Relaxed structures: Fm-3m Ir(110) on P63/mmc MnAs(10-11)

5 cells of Ir(110) on 2 of MnAs(10-11), with [001] along [1-210]; the film is strained by −2.5% and −3.4% in the plane and +2.2% along its normal. The learned potential PET-MAD placed the film on the substrate, for up to three pairs of terminations. DFT then relaxed up to 6 Å on each side of the interface, with the rest of the substrate held and the rest of the film rigid, and the same atoms of each slab alone.

The interface (As20Ir45Mn20), relaxed in r2SCAN+rVV10:
85
Lattice="3.736 0 0 0 13.0838 0 0 0 38.4" pbc="T T F"
As 0 0.843 6.626
As 1.868 7.385 6.626
Mn 1.868 2.612 6.86
Mn 0 9.154 6.86
As 0 4.381 7.095
As 1.868 10.923 7.095
Mn 1.868 0.141 8.266
Mn 0 6.683 8.266
As 1.868 2.443 9.438
As 0 8.985 9.438
Mn 0 4.212 9.672
Mn 1.868 10.754 9.672
As 1.868 5.981 9.907
As 0 12.523 9.907
Mn 0 1.741 11.078
Mn 1.868 8.283 11.078
As 0 4.044 12.25
As 1.868 10.585 12.25
Mn 1.868 5.812 12.484
Mn 0 12.354 12.484
As 1.868 1.039 12.719
As 0 7.581 12.719
Mn 1.868 3.341 13.89
Mn 0 9.883 13.89
As 1.869 5.621 15.08
As 3.735 12.141 15.087
Mn 1.867 0.835 15.174
Mn 0 7.396 15.266
As 1.867 9.18 15.515
As 3.735 2.602 15.565
Mn 0.003 4.861 16.729
Mn 1.867 11.434 16.786
As 1.865 0.808 17.627
As 3.732 7.165 17.826
Mn 1.865 8.894 18.053
Mn 3.732 2.422 18.331
As 3.733 10.45 18.572
Mn 3.733 12.859 18.747
As 1.862 4.11 18.95
Mn 1.863 6.575 19.334
Ir 3.73 8.838 20.553
Ir 3.731 3.639 20.657
Ir 3.731 1.031 20.785
Ir 3.731 11.475 20.802
Ir 3.731 6.227 20.881
Ir 1.862 2.327 22.099
Ir 1.862 7.582 22.068
Ir 1.863 10.143 22.091
Ir 1.862 12.792 22.096
Ir 1.863 4.911 22.159
Ir 3.73 1.007 23.496
Ir 3.73 3.617 23.517
Ir 3.73 6.251 23.505
Ir 3.73 8.858 23.488
Ir 3.73 11.472 23.47
Ir 1.862 2.314 24.888
Ir 1.863 4.941 24.886
Ir 1.863 7.556 24.888
Ir 1.863 10.172 24.88
Ir 1.863 12.78 24.886
Ir 3.73 1.011 26.271
Ir 3.73 3.627 26.271
Ir 3.73 6.244 26.271
Ir 3.73 8.861 26.271
Ir 3.73 11.478 26.271
Ir 1.863 2.319 27.614
Ir 1.863 4.936 27.614
Ir 1.863 7.553 27.614
Ir 1.863 10.169 27.614
Ir 1.863 12.786 27.614
Ir 3.732 1.01 29.013
Ir 3.732 3.627 29.013
Ir 3.732 6.243 29.013
Ir 3.732 8.86 29.013
Ir 3.732 11.477 29.013
Ir 1.865 2.318 30.429
Ir 1.865 4.935 30.429
Ir 1.865 7.552 30.429
Ir 1.865 10.169 30.429
Ir 1.865 12.785 30.429
Ir 3.735 1.009 31.686
Ir 3.735 3.626 31.686
Ir 3.735 6.243 31.686
Ir 3.735 8.859 31.686
Ir 3.735 11.476 31.686

The strained slab of Fm-3m Ir(110) alone (Ir45), relaxed in r2SCAN+rVV10:
45
Lattice="3.736 0 0 0 13.0838 0 0 0 24" pbc="T T F"
Ir 3.673 1.385 6.577
Ir 3.673 4.002 6.577
Ir 3.673 6.619 6.577
Ir 3.673 9.235 6.577
Ir 3.673 11.852 6.577
Ir 1.805 0.077 7.845
Ir 1.805 2.693 7.845
Ir 1.805 5.31 7.845
Ir 1.805 7.927 7.845
Ir 1.805 10.544 7.845
Ir 3.672 1.386 9.265
Ir 3.672 4.002 9.265
Ir 3.672 6.619 9.265
Ir 3.672 9.236 9.265
Ir 3.672 11.853 9.265
Ir 1.803 0.077 10.638
Ir 1.803 2.694 10.638
Ir 1.803 5.311 10.638
Ir 1.803 7.928 10.638
Ir 1.803 10.544 10.638
Ir 3.671 1.386 12.01
Ir 3.671 4.003 12.01
Ir 3.671 6.62 12.01
Ir 3.671 9.236 12.01
Ir 3.671 11.853 12.01
Ir 1.803 0.078 13.352
Ir 1.803 2.694 13.352
Ir 1.803 5.311 13.352
Ir 1.803 7.928 13.352
Ir 1.803 10.545 13.352
Ir 3.672 1.385 14.751
Ir 3.672 4.002 14.751
Ir 3.672 6.619 14.751
Ir 3.672 9.235 14.751
Ir 3.672 11.852 14.751
Ir 1.806 0.077 16.167
Ir 1.806 2.694 16.167
Ir 1.806 5.31 16.167
Ir 1.806 7.927 16.167
Ir 1.806 10.544 16.167
Ir 3.676 1.384 17.424
Ir 3.676 4.001 17.424
Ir 3.676 6.618 17.424
Ir 3.676 9.235 17.424
Ir 3.676 11.851 17.424

The interface (As20Ir45Mn20), relaxed in r2SCAN+rVV10:
85
Lattice="3.736 0 0 0 13.0838 0 0 0 40.32" pbc="T T F"
Mn 1.868 5.083 7.304
Mn 0 11.625 7.304
As 0 0.843 8.476
As 1.868 7.385 8.476
Mn 1.868 2.612 8.71
Mn 0 9.154 8.71
As 0 4.381 8.945
As 1.868 10.923 8.945
Mn 1.868 0.141 10.116
Mn 0 6.683 10.116
As 1.868 2.443 11.288
As 0 8.985 11.288
Mn 0 4.212 11.522
Mn 1.868 10.754 11.522
As 1.868 5.981 11.757
As 0 12.523 11.757
Mn 0 1.741 12.928
Mn 1.868 8.283 12.928
As 0 4.044 14.1
As 1.868 10.585 14.1
Mn 1.868 5.812 14.334
Mn 0 12.354 14.334
As 1.868 1.039 14.569
As 0 7.581 14.569
Mn 1.868 3.335 15.749
Mn 0 9.885 15.704
As 0 12.166 16.874
As 1.868 5.653 16.972
Mn 1.868 0.841 17.168
Mn 0 7.408 17.199
As 1.868 9.163 17.279
As 0 2.594 17.384
Mn 1.868 11.418 18.479
Mn 0 4.887 18.599
As 1.868 0.49 19.738
Mn 1.868 8.896 19.701
Mn 0 2.142 20.014
As 1.868 3.989 20.035
As 0 10.572 20.178
As 0 7.125 20.255
Ir 1.868 7.679 21.899
Ir 1.868 10.371 21.883
Ir 1.868 2.513 21.987
Ir 1.868 12.983 22.049
Ir 1.868 5.123 22.103
Ir 0 9.046 23.323
Ir 0 1.198 23.351
Ir 0 3.822 23.405
Ir 0 6.43 23.412
Ir 0 11.658 23.354
Ir 1.868 2.499 24.728
Ir 1.868 7.751 24.726
Ir 1.868 10.355 24.727
Ir 1.868 12.969 24.745
Ir 1.868 5.128 24.782
Ir 0 1.191 26.146
Ir 0 6.436 26.15
Ir 0 9.05 26.127
Ir 0 11.664 26.134
Ir 0 3.811 26.152
Ir 1.868 2.506 27.523
Ir 1.868 5.123 27.523
Ir 1.868 7.74 27.523
Ir 1.868 10.357 27.523
Ir 1.868 12.973 27.523
Ir 0 1.198 28.866
Ir 0 3.815 28.866
Ir 0 6.431 28.866
Ir 0 9.048 28.866
Ir 0 11.665 28.866
Ir 1.869 2.505 30.264
Ir 1.869 5.122 30.264
Ir 1.869 7.739 30.264
Ir 1.869 10.356 30.264
Ir 1.869 12.972 30.264
Ir 0.003 1.197 31.68
Ir 0.003 3.814 31.68
Ir 0.003 6.431 31.68
Ir 0.003 9.047 31.68
Ir 0.003 11.664 31.68
Ir 1.873 2.505 32.937
Ir 1.873 5.122 32.937
Ir 1.873 7.738 32.937
Ir 1.873 10.355 32.937
Ir 1.873 12.972 32.937
